Relaxed point defects in Bi2OS2 (P4/nmm)

Each is one defect in a periodic cell, named by the atoms that it adds and removes. Nearby atoms may have rearranged, and its site needn't be the most stable one. Unless it was free, the lattice is the bulk crystal's, which may come from another functional.

O in place of one Bi atom (Bi31O17S32, charge +4, atomic moments summing to 0.8 μB), loosely relaxed in r2SCAN+rVV10:
80
Lattice="7.896 7.896 0 -7.896 7.896 0 0 0 13.9121" pbc="T T T"
O -2.929 3.028 0.007
O -0.924 4.92 0.023
O -4.869 4.965 0.012
O 4.908 6.877 0.031
O -2.965 6.964 0.015
O 1.023 6.953 -0.001
O -0.936 8.911 0.007
O -1.018 12.8 0.034
O -6.377 9.401 0.399
Bi -2.927 4.97 1.133
Bi 1.032 5.161 1.237
Bi 4.988 8.82 1.215
Bi -2.737 8.924 1.228
Bi -2.899 12.891 1.243
Bi 0.925 12.887 1.214
Bi 1.09 8.987 1.291
S -0.933 6.943 2.602
S 2.914 6.87 2.597
S -1.026 10.798 2.602
S 2.983 10.883 2.568
S -1.102 14.681 2.55
S -0.054 2.321 2.819
S -5.518 7.741 2.829
S -5.973 9.722 2.951
Bi -1.064 14.709 5.039
Bi -0.965 6.894 5.135
Bi 2.937 6.89 5.127
Bi -0.977 10.806 5.131
Bi 2.96 10.837 5.059
S -3.038 4.984 5.284
Bi -0.916 2.853 5.388
Bi -4.979 6.898 5.44
S 4.915 8.871 5.391
S 0.937 12.826 5.418
S 0.935 4.916 5.488
S 4.866 4.891 5.458
S -3.052 8.888 5.515
S 0.95 8.872 5.491
Bi -4.988 10.774 5.719
S 0.896 0.979 5.97
S -1.011 2.962 8.366
S -4.954 6.914 8.391
S -0.994 6.905 8.404
S 2.943 6.899 8.399
S 6.874 6.891 8.42
S -4.949 10.838 8.446
S -1.004 10.853 8.402
S 2.95 10.864 8.365
Bi 4.888 8.888 8.726
Bi 0.982 12.792 8.735
Bi -2.975 4.923 8.793
Bi 0.962 5.003 8.833
Bi 4.972 4.973 8.76
Bi -2.883 8.862 8.844
Bi 1.008 8.901 8.8
Bi 0.892 0.918 8.914
S 4.926 8.955 11.244
S -2.925 4.955 11.291
S 1.008 4.955 11.33
S -2.926 8.894 11.338
S 1.007 8.891 11.328
S 1.059 12.811 11.252
S -2.91 12.876 11.286
S -6.922 8.863 11.409
Bi -4.719 11.068 12.428
Bi -1.091 2.849 12.608
Bi -5.05 6.799 12.602
Bi -0.971 6.921 12.625
Bi 2.991 6.957 12.623
Bi -0.933 10.886 12.624
Bi 2.974 10.866 12.631
Bi 7.006 7.01 12.675
O 1.176 2.796 13.828
O 6.723 8.894 13.804
O -5.087 9.048 13.822
O 0.997 14.62 13.797
O 2.94 4.933 13.854
O 3.025 8.908 13.905
O -2.96 10.827 13.852
O 1.014 10.914 13.9
